Relaxed surfaces of BaO (P63/mmc)

Miller indices refer to the conventional cell with roughly a = 3.8 Å, c = 13.0 Å. A slab's termination, or an adsorbate's site, needn't be the most stable one. Unless it was free, the lattice is the bulk crystal's, which may come from another functional.

A (11-27) slab (64 Ba and 64 O atoms), relaxed in r2SCAN+rVV10:
128
Lattice="13.2578 0 0 3.3144 18.6735 0 0 0 26.4661" pbc="T T F"
Ba 3.545 18.516 7.905
O 4.475 16.351 8.322
Ba 12.093 13.656 8.365
Ba 5.256 13.832 8.362
O 11.239 15.838 8.423
Ba 3.247 8.823 8.587
Ba 9.872 8.803 8.6
O 10.838 11.119 8.715
O 4.264 11.217 8.655
O 2.008 1.03 9.049
Ba 7.953 3.772 8.987
Ba 1.322 3.878 8.954
O 2.19 6.239 9.018
O 8.798 6.198 9.026
Ba 12.962 17.478 9.057
O 8.944 1.275 9.303
Ba 6.697 17.292 9.272
O 14.226 14.536 9.508
O 7.372 14.617 9.458
Ba 8.817 12.314 9.64
Ba 2.187 12.254 9.694
Ba 6.746 7.262 9.93
Ba 13.356 7.299 9.938
O 7.908 9.626 9.857
O 14.559 9.644 9.876
O 5.785 4.406 10.136
O 12.486 4.564 10.086
O 15.527 18.494 10.053
Ba 4.416 2.213 10.317
Ba 11.067 2.302 10.277
Ba 9.803 15.945 10.39
Ba 3.074 15.922 10.503
O 8.669 18.414 10.623
O 4.347 13.579 10.722
O 4.405 8.435 10.839
Ba 5.6 10.882 10.779
O 10.96 13.473 10.78
O 11.07 8.433 10.906
Ba 12.201 10.862 10.852
Ba 3.491 5.925 11.166
Ba 10.105 5.937 11.167
O 2.262 3.428 11.298
O 8.931 3.533 11.41
Ba 1.07 0.876 11.521
Ba 7.64 0.881 11.467
O 5.551 17.124 11.638
O 12.15 17.161 11.553
Ba 13.16 14.593 11.889
Ba 6.567 14.567 11.95
O 14.433 12.029 12.111
O 7.83 12.051 12.057
O 7.768 7.01 12.297
O 14.349 7.008 12.333
Ba 2.299 9.529 12.303
Ba 8.922 9.531 12.278
Ba 6.688 4.494 12.584
Ba 13.315 4.519 12.582
O 12.052 1.949 12.691
O 5.407 2.055 12.758
Ba 14.255 18.201 12.851
Ba 7.669 18.144 12.957
O 15.373 15.787 13.059
Ba 3.311 13.178 13.232
Ba 9.947 13.187 13.234
O 8.778 15.655 13.168
O 4.48 10.71 13.298
O 11.142 10.579 13.407
Ba 5.589 8.221 13.51
Ba 12.26 8.164 13.615
O 4.536 5.637 13.708
O 11.149 5.743 13.775
Ba 3.255 3.198 13.882
Ba 9.886 3.173 13.884
O 8.852 0.684 14.134
O 2.176 0.682 14.169
Ba 4.336 16.835 14.188
Ba 10.959 16.837 14.164
O 5.428 14.315 14.409
O 12.083 14.337 14.355
Ba 6.691 11.799 14.516
Ba 13.356 11.773 14.577
O 7.706 9.242 14.828
Ba 8.873 6.816 14.945
O 14.366 9.205 14.913
Ba 2.303 6.811 14.999
O 1.012 4.159 15.056
O 7.681 4.264 15.168
Ba 6.452 1.767 15.3
Ba 13.096 1.755 15.299
Ba 14.315 15.504 15.614
O 8.852 17.931 15.627
O 15.446 17.933 15.56
O 8.911 12.787 15.744
O 2.298 12.893 15.686
Ba 7.657 15.484 15.687
O 4.588 7.952 15.843
Ba 10.183 10.443 15.963
Ba 5.527 5.479 16.149
Ba 3.455 10.421 16.076
Ba 12.134 5.39 16.189
O 4.159 3.286 16.33
O 10.715 3.128 16.38
O 10.988 7.872 16.414
Ba 3.197 0.43 16.536
Ba 9.845 0.393 16.528
O 5.35 16.739 16.609
O 11.956 16.722 16.59
Ba 4.441 14.052 16.826
Ba 11.071 14.112 16.772
O 5.886 11.749 17.008
O 12.29 11.83 16.958
O 14.257 6.417 17.163
Ba 6.561 9.073 17.194
O 1.146 1.494 17.44
O 7.753 1.453 17.448
O 7.936 6.662 17.417
Ba 13.553 8.888 17.409
Ba 8.621 3.814 17.512
Ba 1.991 3.92 17.479
O 8.993 15.148 17.811
O 15.677 15.247 17.751
Ba 10.011 17.543 17.879
Ba 3.386 17.563 17.866
O 2.019 10.527 18.043
O 8.783 10.015 18.144
Ba 8.002 12.533 18.104
Ba 14.423 12.709 18.101
Ba 9.713 7.85 18.561

A (10-10) slab (16 Ba and 16 O atoms), relaxed in r2SCAN+rVV10:
32
Lattice="3.8272 0 0 0 13.0104 0 0 0 30.1626" pbc="T T F"
Ba 1.914 9.758 8.183
O 0 8.234 9.105
O 0 11.281 9.105
Ba 1.914 0.008 10.134
Ba 1.914 6.497 10.134
O 0 1.434 11.281
O 0 5.071 11.281
Ba 0 9.758 11.354
Ba 1.914 3.253 12.101
O 1.914 8.06 12.247
O 1.914 11.456 12.247
Ba 0 0.022 13.449
Ba 0 6.483 13.449
O 1.914 1.657 14.488
O 1.914 4.848 14.488
Ba 1.914 9.758 14.632
Ba 0 3.253 15.531
O 0 8.162 15.675
O 0 11.353 15.675
Ba 1.914 6.528 16.714
Ba 1.914 12.988 16.714
O 0 1.555 17.915
O 0 4.951 17.915
Ba 0 9.758 18.061
Ba 1.914 3.253 18.809
O 1.914 7.939 18.882
O 1.914 11.576 18.882
Ba 0 6.514 20.029
Ba 0 13.002 20.029
O 1.914 1.729 21.058
O 1.914 4.776 21.058
Ba 0 3.253 21.98

A (10-12) slab (16 Ba and 16 O atoms), relaxed in r2SCAN+rVV10:
32
Lattice="3.8272 0 0 0 14.6018 0 0 0 28.092" pbc="T T F"
O 0 8.771 8.424
Ba 0 6.521 9.169
Ba 1.914 9.867 9.372
Ba 0 2.789 9.634
O 1.914 4.496 9.567
O 1.914 0.634 10.098
Ba 0 13.623 10.272
O 1.914 7.525 10.89
O 0 11.11 11.319
Ba 1.914 5.159 12.142
O 0 3.183 12.219
Ba 0 8.555 12.485
Ba 1.914 1.36 12.662
O 0 13.986 12.743
Ba 1.914 11.885 12.955
O 0 6.128 13.883
O 1.914 9.534 14.209
Ba 0 3.777 15.137
O 1.914 1.675 15.349
Ba 0 14.302 15.43
Ba 1.914 7.106 15.607
O 1.914 12.479 15.873
Ba 0 10.503 15.95
O 1.914 4.551 16.773
O 0 8.137 17.202
Ba 1.914 2.038 17.82
O 0 0.426 17.994
O 0 11.166 18.525
Ba 1.914 12.873 18.458
Ba 0 5.794 18.72
Ba 1.914 9.14 18.923
O 1.914 6.89 19.668

A (10-14) slab (20 Ba and 20 O atoms), relaxed in r2SCAN+rVV10:
40
Lattice="3.8272 0 0 0 18.5752 0 0 0 26.6336" pbc="T T F"
Ba 0 0.627 8.122
O 1.914 2.258 8.362
Ba 0 4.644 8.637
Ba 0 13.893 8.721
O 0 16.412 8.656
O 1.914 6.36 9.046
O 0 11.091 9.347
Ba 0 8.528 9.406
Ba 1.914 16.869 10.234
O 1.914 14.132 10.423
O 0 0.388 10.654
Ba 1.914 2.252 11.008
Ba 1.914 11.442 10.96
O 0 4.165 11.163
O 1.914 8.735 11.342
Ba 1.914 6.077 11.716
Ba 0 14.481 12.56
O 0 11.867 13.033
O 1.914 16.374 12.953
Ba 0 9.113 13.317
Ba 0 18.4 13.317
O 0 6.358 13.601
O 1.914 1.851 13.68
Ba 0 3.744 14.073
Ba 1.914 12.148 14.917
O 1.914 9.491 15.292
O 0 14.061 15.471
Ba 1.914 15.973 15.626
Ba 1.914 6.783 15.673
O 0 17.837 15.98
O 1.914 4.094 16.211
Ba 1.914 1.356 16.399
Ba 0 9.697 17.228
O 0 7.134 17.286
O 1.914 11.866 17.588
Ba 0 4.332 17.913
O 0 1.814 17.978
Ba 0 13.582 17.997
O 1.914 15.967 18.272
Ba 0 17.598 18.511

A (11-26) slab (32 Ba and 32 O atoms), relaxed in r2SCAN+rVV10:
64
Lattice="6.6289 0 0 0 17.3521 0 0 0 27.9766" pbc="T T F"
O 1.91 3.354 8.232
Ba 1.221 1.105 8.382
Ba 6.548 4.598 8.848
O 2.449 16.031 8.929
Ba 3.436 13.701 8.986
O 5.73 2.261 9.424
O 4.459 11.191 9.635
Ba 5.341 8.785 9.74
Ba 4.432 17.292 9.816
O 4.628 6.194 10.116
Ba 3.363 3.704 10.196
O 5.392 14.652 10.171
Ba 6.574 12.286 10.417
O 2.264 1.182 10.802
O 0.865 9.504 10.826
Ba 2.249 7.325 11.142
Ba 1.069 15.906 11.065
O 1.076 4.846 11.243
O 2.226 13.5 11.315
Ba 3.184 11.049 11.79
Ba 0.054 2.345 11.866
O 4.359 8.625 12.157
O 5.454 17.23 12.238
Ba 5.583 6.042 12.459
Ba 4.376 14.707 12.587
O 5.594 12.199 12.793
O 4.418 3.621 12.892
Ba 3.313 1.115 13.273
Ba 6.591 9.73 13.285
O 1.236 7.226 13.554
O 2.163 15.902 13.603
Ba 2.28 4.774 13.947
Ba 1.035 13.47 14.03
O 1.152 2.342 14.374
O 2.079 11.018 14.422
Ba 3.352 8.513 14.692
Ba 0.002 17.129 14.704
O 5.525 14.623 15.085
O 4.349 6.045 15.183
Ba 5.567 3.537 15.39
Ba 4.36 12.202 15.517
O 4.489 1.014 15.739
O 5.585 9.619 15.82
Ba 3.26 15.899 16.11
Ba 0.131 7.195 16.187
O 1.088 4.744 16.662
O 2.239 13.398 16.734
Ba 1.065 10.919 16.835
Ba 2.245 2.338 16.911
O 2.449 8.74 17.15
O 1.05 17.062 17.174
Ba 3.369 5.958 17.559
O 4.551 3.592 17.806
Ba 6.581 14.54 17.781
O 5.316 12.05 17.861
Ba 5.511 0.952 18.16
Ba 4.603 9.459 18.237
O 5.484 7.053 18.341
O 4.214 15.983 18.553
O 0.865 2.213 19.048
Ba 6.508 4.543 18.99
Ba 3.395 13.646 19.128
Ba 2.093 17.139 19.595
O 1.404 14.89 19.745

A (11-27) slab (32 Ba and 32 O atoms), relaxed in r2SCAN+rVV10 with the first 24 atoms held:
64
Lattice="6.6289 0 0 3.3144 18.6735 0 0 0 26.2891" pbc="T T F"
O 8.839 12.474 11.233
Ba 7.734 9.958 11.389
O 2.21 7.442 11.546
Ba 3.314 4.947 11.723
O 4.419 2.451 11.9
Ba 8.839 18.609 12.056
O 7.734 16.093 12.212
Ba 6.629 13.597 12.389
O 5.524 11.101 12.566
Ba 4.419 8.586 12.723
O 5.524 6.07 12.879
Ba 6.629 3.574 13.056
O 1.105 1.078 13.233
Ba 5.524 17.236 13.389
O 4.419 14.72 13.546
Ba 3.314 12.224 13.723
O 2.21 9.729 13.9
Ba 7.734 7.213 14.056
O 2.21 4.697 14.212
Ba 3.314 2.201 14.389
O 7.734 18.379 14.566
Ba 8.839 15.863 14.723
O 7.734 13.347 14.879
Ba 6.629 10.852 15.056
Ba 2.201 4.065 8.2
O 1.394 6.223 8.289
Ba 3.239 17.812 8.426
O 0.937 1.382 8.531
Ba 7.949 12.767 8.817
O 8.782 15.232 8.862
Ba 3.123 7.838 8.963
O 2.337 10.319 9.158
O 4.3 4.902 9.337
Ba 5.582 2.678 9.486
Ba 6.706 16.289 9.714
O 7.927 18.648 9.672
O 5.816 13.632 9.961
Ba 4.494 11.221 10.053
Ba 6.457 6.394 10.177
O 5.336 8.808 10.436
Ba 2.269 1.243 10.639
O 1.056 3.727 10.673
Ba 3.463 14.899 10.941
O 4.468 17.412 10.922
Ba 4.468 5.873 15.431
O 5.638 8.343 15.531
Ba 6.687 0.812 15.648
O 5.627 3.143 15.648
Ba 5.554 14.479 15.945
O 4.207 12.362 16.249
O 4.33 16.892 16.231
Ba 3.312 9.444 16.295
O 2.168 7.099 16.5
Ba 1.261 4.475 16.64
O 2.604 2.158 16.938
Ba 6.591 18.229 16.963
O 7.837 15.769 17.242
O 7.916 10.581 17.262
Ba 8.689 12.912 17.317
O 5.825 5.531 17.614
Ba 6.802 7.932 17.722
O 5.465 0.385 17.963
Ba 4.759 2.98 17.972
Ba 3.032 16.875 18.369

A (21-30) slab (36 Ba and 36 O atoms), relaxed in r2SCAN+rVV10:
72
Lattice="10.1258 0 0 0 13.0104 0 0 0 27.4923" pbc="T T F"
Ba 2.619 9.758 8.043
O 4.325 8.111 8.663
O 4.325 11.405 8.663
Ba 6.447 0.072 8.793
Ba 6.447 6.433 8.793
Ba 9.022 9.758 9.147
Ba 0.189 3.253 9.424
O 8.512 1.632 9.523
O 8.512 4.873 9.523
O 0.842 8.246 9.721
O 0.842 11.269 9.721
Ba 2.858 6.554 10.031
Ba 2.858 12.962 10.031
O 5.077 1.376 10.366
O 5.077 5.129 10.366
O 7.413 8.108 10.495
Ba 5.248 9.758 10.452
O 7.413 11.408 10.495
Ba 6.995 3.253 10.857
Ba 9.429 6.53 11.212
Ba 9.429 12.985 11.212
O 1.359 1.65 11.563
O 1.359 4.856 11.563
Ba 1.541 9.758 11.802
Ba 3.525 3.253 11.858
O 3.6 8.058 12.094
O 3.6 11.457 12.094
Ba 5.798 6.507 12.507
Ba 5.798 13.009 12.507
Ba 8.068 9.758 12.92
O 7.884 1.644 13.056
O 7.884 4.861 13.056
Ba 10.044 3.253 13.269
O 0.001 8.13 13.511
O 0.001 11.385 13.511
Ba 2.17 0 13.746
Ba 2.17 6.505 13.746
O 4.338 1.625 13.981
O 4.338 4.88 13.981
Ba 4.421 9.758 14.223
O 6.582 8.149 14.436
O 6.582 11.366 14.436
Ba 6.397 3.253 14.572
Ba 8.667 0.002 14.986
Ba 8.667 6.504 14.986
O 0.739 1.553 15.398
O 0.739 4.952 15.398
Ba 0.815 9.758 15.635
Ba 2.798 3.253 15.69
O 2.98 8.155 15.929
O 2.98 11.361 15.929
Ba 5.036 0.025 16.28
Ba 5.036 6.48 16.28
Ba 7.47 9.758 16.636
O 7.053 1.603 16.997
Ba 9.218 3.253 17.04
O 7.053 4.903 16.997
O 9.388 7.882 17.126
O 9.388 11.634 17.126
Ba 1.482 0.049 17.462
Ba 1.482 6.456 17.462
O 3.497 1.741 17.771
O 3.497 4.764 17.771
O 5.954 8.138 17.969
O 5.954 11.378 17.969
Ba 4.15 9.758 18.068
Ba 5.443 3.253 18.345
Ba 8.019 6.578 18.699
Ba 8.019 12.938 18.699
O 0.015 1.606 18.83
O 0.015 4.9 18.83
Ba 1.721 3.253 19.45
